Relaxed structures: I4/mmm Sr3Ti2O7(001) on I4/mcm SrS2(100)

6 cells of Sr3Ti2O7(001) on 2 of SrS2(100), with [010] along [001]; the film is strained by +4.4% and −2.0% in the plane and −0.5% along its normal. The learned potential PET-MAD placed the film on the substrate, for up to three pairs of terminations. DFT then relaxed up to 6 Å on each side of the interface, with the rest of the substrate held and the rest of the film rigid, and the same atoms of each slab alone.

The interface (84 O, 48 S, 60 Sr and 24 Ti atoms), relaxed in r2SCAN+rVV10:
216
Lattice="0 7.6353 0 -12.2057 0 0 0 0 50.4" pbc="T T F"
S -11.313 0 6.778
S -5.211 0 6.778
S -6.989 3.818 6.778
S -0.886 3.818 6.778
Sr -9.152 1.91 7.674
Sr -3.05 1.91 7.674
Sr -9.149 5.727 7.673
Sr -3.046 5.727 7.673
S -6.763 0 8.209
S -0.66 0 8.209
S -11.539 3.82 8.213
S -5.436 3.82 8.213
S -9.854 0.002 9.894
S -3.752 0.002 9.894
S -8.451 3.818 9.896
S -2.348 3.818 9.896
Sr -12.202 1.909 10.591
Sr -6.099 1.909 10.591
Sr -6.103 5.726 10.593
Sr 0 5.726 10.593
S -8.374 0.003 11.398
S -2.271 0.003 11.398
S -9.931 3.819 11.398
S -3.828 3.819 11.398
S -11.462 0 12.928
S -5.359 0 12.928
S -6.846 3.818 12.928
S -0.743 3.818 12.928
Sr -9.154 1.909 13.672
Sr -3.051 1.909 13.672
Sr -9.154 5.727 13.672
Sr -3.051 5.727 13.672
S -6.846 0 14.415
S -0.743 0 14.415
S -11.462 3.818 14.415
S -5.359 3.818 14.415
S -9.898 0 15.98
S -3.795 0 15.98
S -8.411 3.818 15.98
S -2.308 3.818 15.98
Sr -6.103 1.909 16.723
Sr 0 1.909 16.723
Sr -6.103 5.727 16.723
Sr 0 5.727 16.723
S -8.411 0 17.467
S -2.308 0 17.467
S -9.898 3.818 17.467
S -3.795 3.818 17.467
S -6.891 3.815 19.022
S -0.713 3.816 18.96
S -11.425 7.631 19.018
S -5.387 7.632 18.958
Sr -3.074 1.9 19.705
Sr -3.063 5.727 19.706
Sr -9.139 1.906 19.886
Sr -9.153 5.733 19.884
S -0.669 -0.001 20.547
S -6.761 0.023 20.58
S -11.521 3.848 20.556
S -5.46 3.828 20.569
S -2.218 3.813 21.89
S -3.872 -0.001 21.963
S -8.267 3.803 22.34
S -10.087 7.604 22.312
Sr -0.077 1.95 22.774
Sr -0.27 5.7 22.948
Sr -6.028 5.761 22.859
Sr -5.865 1.894 22.966
S -3.775 4.026 23.248
S -8.223 0.068 23.259
S -2.298 0.227 23.317
S -10.103 3.866 23.354
O -5.441 1.663 25.576
O -0.725 5.507 25.606
O -5.507 5.657 25.605
O -0.707 1.806 25.654
Sr -3.486 7.415 25.846
O -9.267 1.726 25.927
Sr -3.113 3.588 25.939
Sr -7.533 3.663 25.901
O -9.207 5.616 25.931
Sr -11.209 3.648 26.05
Sr -11.159 7.479 25.961
Sr -7.42 7.474 26.036
O -3.06 1.653 27.471
O -5.063 3.643 27.541
O -3.058 5.592 27.458
Ti -1.151 5.568 27.55
Ti -1.141 1.705 27.554
Ti -5.351 1.752 27.615
O -1.109 3.644 27.639
Ti -5.366 5.529 27.612
O -0.997 7.456 27.582
O -5.216 7.462 27.669
O -11.25 1.732 27.85
Ti -9.371 1.742 27.771
O -7.183 1.807 27.763
O -9.245 3.654 27.805
O -7.189 5.483 27.8
O -11.249 5.558 27.818
Ti -9.368 5.56 27.769
O -9.203 7.473 27.866
O -1.169 1.722 29.598
O -5.119 1.769 29.575
Sr -3.164 3.648 29.599
O -5.111 5.527 29.58
O -1.168 5.571 29.588
Sr -3.184 7.464 29.579
O -9.182 1.761 29.71
Sr -11.385 3.647 29.674
Sr -7.292 3.645 29.692
O -9.201 5.549 29.71
Sr -11.383 7.46 29.669
Sr -7.271 7.463 29.687
O -11.297 1.738 31.567
Ti -9.263 1.739 31.6
O -7.229 1.738 31.567
Ti -5.194 1.739 31.6
O -3.16 1.738 31.567
Ti -1.126 1.739 31.6
O -9.264 3.648 31.57
O -5.196 3.648 31.57
O -1.127 3.648 31.57
O -11.297 5.555 31.567
Ti -9.263 5.556 31.6
O -7.229 5.555 31.567
Ti -5.194 5.556 31.6
O -3.16 5.555 31.567
Ti -1.126 5.556 31.6
O -9.264 7.465 31.57
O -5.196 7.465 31.57
O -1.127 7.465 31.57
Sr -11.297 3.647 33.348
Sr -7.229 3.647 33.348
Sr -3.16 3.647 33.348
Sr -11.297 7.465 33.348
Sr -7.229 7.465 33.348
Sr -3.16 7.465 33.348
O -9.263 1.739 33.545
O -5.194 1.739 33.545
O -1.126 1.739 33.545
O -9.263 5.557 33.545
O -5.194 5.557 33.545
O -1.126 5.557 33.545
O -11.297 3.648 35.819
O -7.228 3.648 35.819
O -3.16 3.648 35.819
O -11.297 7.466 35.819
O -7.228 7.466 35.819
O -3.16 7.466 35.819
Sr -9.263 1.738 36.016
Sr -5.194 1.738 36.016
Sr -1.126 1.738 36.016
Sr -9.263 5.556 36.016
Sr -5.194 5.556 36.016
Sr -1.126 5.556 36.016
O -11.3 1.739 37.792
O -7.231 1.739 37.792
O -3.163 1.739 37.792
Ti -11.297 3.647 37.764
O -9.263 3.646 37.798
Ti -7.229 3.647 37.764
O -5.194 3.646 37.798
Ti -3.16 3.647 37.764
O -1.126 3.646 37.798
O -11.3 5.556 37.792
O -7.231 5.556 37.792
O -3.163 5.556 37.792
Ti -11.297 7.465 37.764
O -9.263 7.464 37.798
Ti -7.229 7.465 37.764
O -5.194 7.464 37.798
Ti -3.16 7.465 37.764
O -1.126 7.464 37.798
Sr -9.207 1.737 39.703
Sr -5.138 1.737 39.703
Sr -1.07 1.737 39.703
O -11.331 3.648 39.722
O -7.262 3.648 39.722
O -3.193 3.648 39.722
Sr -9.207 5.555 39.703
Sr -5.138 5.555 39.703
Sr -1.07 5.555 39.703
O -11.331 7.466 39.722
O -7.262 7.466 39.722
O -3.193 7.466 39.722
O -11.356 1.738 41.663
O -7.288 1.738 41.663
O -3.219 1.738 41.663
Ti -11.198 3.641 41.715
O -9.32 3.644 41.683
Ti -7.129 3.641 41.715
O -5.251 3.644 41.683
Ti -3.061 3.641 41.715
O -1.183 3.644 41.683
O -11.356 5.556 41.663
O -7.288 5.556 41.663
O -3.219 5.556 41.663
Ti -11.198 7.459 41.715
O -9.32 7.462 41.683
Ti -7.129 7.459 41.715
O -5.251 7.462 41.683
Ti -3.061 7.459 41.715
O -1.183 7.462 41.683
Sr -9.144 1.733 43.41
Sr -5.076 1.733 43.41
Sr -1.007 1.733 43.41
Sr -9.144 5.55 43.41
Sr -5.076 5.55 43.41
Sr -1.007 5.55 43.41
O -11.377 3.648 43.61
O -7.308 3.648 43.61
O -3.24 3.648 43.61
O -11.377 7.466 43.61
O -7.308 7.466 43.61
O -3.24 7.466 43.61

The strained slab of I4/mmm Sr3Ti2O7(001) alone (84 O, 36 Sr and 24 Ti atoms), relaxed in r2SCAN+rVV10:
144
Lattice="0 7.6353 0 -12.2057 0 0 0 0 32" pbc="T T F"
O -9.19 1.736 7.068
O -5.121 1.736 7.069
O -1.054 1.736 7.069
O -9.19 5.553 7.069
O -5.122 5.554 7.068
O -1.053 5.553 7.069
Sr -11.402 3.645 7.275
Sr -7.335 3.645 7.275
Sr -3.265 3.645 7.274
Sr -11.402 7.462 7.274
Sr -7.334 7.462 7.274
Sr -3.265 7.462 7.275
O -11.243 1.734 9.002
Ti -9.354 1.736 8.967
O -7.175 1.736 9.002
Ti -5.285 1.736 8.967
O -3.106 1.736 9.003
Ti -1.217 1.736 8.967
O -9.211 3.645 9.017
O -5.142 3.645 9.016
O -1.072 3.645 9.018
O -11.243 5.554 9.002
Ti -9.354 5.554 8.967
O -7.175 5.553 9.003
Ti -5.285 5.553 8.967
O -3.106 5.553 9.002
Ti -1.217 5.554 8.967
O -9.21 7.462 9.017
O -5.142 7.462 9.018
O -1.074 7.462 9.017
O -9.232 1.736 10.956
O -5.164 1.736 10.957
O -1.095 1.736 10.957
Sr -11.341 3.645 10.976
Sr -7.272 3.645 10.976
Sr -3.204 3.645 10.976
O -9.232 5.554 10.956
O -5.163 5.554 10.957
O -1.095 5.554 10.957
Sr -11.341 7.463 10.976
Sr -7.272 7.463 10.975
Sr -3.204 7.462 10.976
O -11.295 1.735 12.886
Ti -9.26 1.736 12.919
O -7.226 1.735 12.886
Ti -5.192 1.736 12.919
O -3.158 1.735 12.886
Ti -1.123 1.736 12.919
O -9.262 3.645 12.889
O -5.193 3.645 12.889
O -1.125 3.645 12.889
O -11.295 5.552 12.886
Ti -9.26 5.554 12.919
O -7.226 5.552 12.886
Ti -5.192 5.554 12.919
O -3.158 5.552 12.886
Ti -1.123 5.554 12.919
O -9.262 7.463 12.889
O -5.193 7.463 12.889
O -1.125 7.463 12.889
Sr -11.295 3.644 14.667
Sr -7.226 3.644 14.667
Sr -3.158 3.644 14.667
Sr -11.295 7.462 14.667
Sr -7.226 7.462 14.667
Sr -3.158 7.462 14.667
O -9.26 1.736 14.863
O -5.192 1.736 14.863
O -1.123 1.736 14.863
O -9.26 5.554 14.863
O -5.192 5.554 14.863
O -1.123 5.554 14.863
O -11.294 3.645 17.138
O -7.226 3.645 17.138
O -3.157 3.645 17.138
O -11.294 7.463 17.138
O -7.226 7.463 17.138
O -3.157 7.463 17.138
Sr -9.261 1.735 17.335
Sr -5.192 1.735 17.335
Sr -1.123 1.735 17.335
Sr -9.261 5.553 17.335
Sr -5.192 5.553 17.335
Sr -1.123 5.553 17.335
O -11.297 1.736 19.111
O -7.229 1.736 19.111
O -3.16 1.736 19.111
Ti -11.295 3.645 19.082
O -9.261 3.644 19.117
Ti -7.226 3.645 19.082
O -5.192 3.644 19.117
Ti -3.158 3.645 19.082
O -1.123 3.644 19.117
O -11.297 5.553 19.111
O -7.229 5.553 19.111
O -3.16 5.553 19.111
Ti -11.295 7.462 19.082
O -9.261 7.461 19.117
Ti -7.226 7.462 19.082
O -5.192 7.461 19.117
Ti -3.158 7.462 19.082
O -1.123 7.461 19.117
Sr -9.204 1.734 21.022
Sr -5.136 1.734 21.022
Sr -1.067 1.734 21.022
O -11.328 3.645 21.041
O -7.259 3.645 21.041
O -3.191 3.645 21.041
Sr -9.204 5.552 21.022
Sr -5.136 5.552 21.022
Sr -1.067 5.552 21.022
O -11.328 7.463 21.041
O -7.259 7.463 21.041
O -3.191 7.463 21.041
O -11.354 1.735 22.981
O -7.285 1.735 22.981
O -3.217 1.735 22.981
Ti -11.196 3.639 23.034
O -9.317 3.641 23.002
Ti -7.127 3.639 23.034
O -5.248 3.641 23.002
Ti -3.058 3.639 23.034
O -1.18 3.641 23.002
O -11.354 5.553 22.981
O -7.285 5.553 22.981
O -3.217 5.553 22.981
Ti -11.196 7.456 23.034
O -9.317 7.459 23.002
Ti -7.127 7.456 23.034
O -5.248 7.459 23.002
Ti -3.058 7.456 23.034
O -1.18 7.459 23.002
Sr -9.142 1.73 24.729
Sr -5.073 1.73 24.729
Sr -1.005 1.73 24.729
Sr -9.142 5.548 24.729
Sr -5.073 5.548 24.729
Sr -1.005 5.548 24.729
O -11.374 3.645 24.928
O -7.306 3.645 24.928
O -3.237 3.645 24.928
O -11.374 7.463 24.928
O -7.306 7.463 24.928
O -3.237 7.463 24.928
